Relaxed crystal structures

BaBON (R-3c), relaxed in HSE06:
{"group": "R-3c", "cell": {"a": 12.641, "c": 7.826}, "sites": [["Ba", "18e", 0.5474, 0, 0.25], ["B", "18e", 0.8884, 0, 0.25], ["O", "18e", 0.7741, 0, 0.25], ["N", "18e", 0.117, 0, 0.25]]}

BaBON (R3c), relaxed in HSE06:
{"group": "R3c", "cell": {"a": 12.388, "c": 8.373}, "sites": [["Ba", "18b", 0.0331, 0.4711, 0], ["B", "18b", 0.1149, 0.0025, 0.0614], ["O", "18b", 0.1056, 0.4373, 0.7121], ["N", "18b", 0.0026, 0.121, 0.57]]}

SrBON (R3c), relaxed in HSE06:
{"group": "R3c", "cell": {"a": 12.139, "c": 7.29}, "sites": [["Sr", "18b", 0.0103, 0.4584, 0], ["B", "18b", 0.116, 0.001, 0.0245], ["O", "18b", 0.0999, 0.4326, 0.6838], ["N", "18b", 0.0011, 0.1225, 0.5284]]}

Ba2SrB3O3N3 (Cc), relaxed in HSE06:
{"group": "Cc", "cell": {"a": 9.106, "b": 12.248, "c": 8.037, "beta": 128.24}, "sites": [["Ba", "4a", 0.2996, 0.7885, 0.5331], ["Ba", "4a", 0.6547, 0.7465, 0.4281], ["Sr", "4a", 0.0282, 0.4529, 0.0079], ["B", "4a", 0.9882, 0.122, 0.0292], ["B", "4a", 0.8204, 0.9493, 0.9233], ["B", "4a", 0.162, 0.9515, 0.1619], ["O", "4a", 0.3348, 0.8935, 0.2648], ["O", "4a", 0.4897, 0.7384, 0.0133], ["O", "4a", 0.1445, 0.3936, 0.801], ["N", "4a", 0.81, 0.933, 0.4061], ["N", "4a", 0.1686, 0.9303, 0.6778], ["N", "4a", -0.0072, 0.1129, 0.55]]}

BaBON (P21/c), relaxed in HSE06:
{"group": "P2_1/c", "cell": {"a": 6.832, "b": 8.189, "c": 14.417, "beta": 117.54}, "sites": [["Ba", "4e", 0.1924, 0.1246, 0.3157], ["Ba", "4e", 0.2609, 0.1342, 0.6044], ["Ba", "4e", 0.2633, 0.6113, 0.6092], ["B", "4e", 0.179, 0.0241, 0.887], ["B", "4e", 0.186, 0.7257, 0.8929], ["B", "4e", 0.3404, 0.6279, 0.2932], ["O", "4e", 0.1703, 0.1612, 0.9425], ["O", "4e", 0.1842, 0.5926, 0.9539], ["O", "4e", 0.4748, 0.6292, 0.2422], ["N", "4e", 0.0778, 0.6251, 0.4014], ["N", "4e", 0.2783, 0.0306, 0.8169], ["N", "4e", 0.2883, 0.7154, 0.824]]}

SrBON (P-1), relaxed in HSE06:
{"group": "P-1", "cell": {"a": 6.584, "b": 7.847, "c": 6.998, "alpha": 74.01, "beta": 116.39, "gamma": 89.82}, "sites": [["Sr", "2i", 0.9719, 0.556, 0.2272], ["Sr", "2i", 0.9542, 0.0826, 0.2107], ["Sr", "2i", 0.5635, 0.7913, 0.3586], ["B", "2i", 0.3962, 0.171, 0.2115], ["B", "2i", 0.403, 0.4789, 0.2208], ["B", "2i", 0.7587, 0.2712, 0.4126], ["O", "2i", 0.2684, 0.0634, 0.085], ["O", "2i", 0.2787, 0.6503, 0.1104], ["O", "2i", 0.0014, 0.2414, 0.5204], ["N", "2i", 0.2693, 0.3304, 0.1974], ["N", "2i", 0.6501, 0.451, 0.3574], ["N", "2i", 0.6424, 0.1222, 0.3556]]}
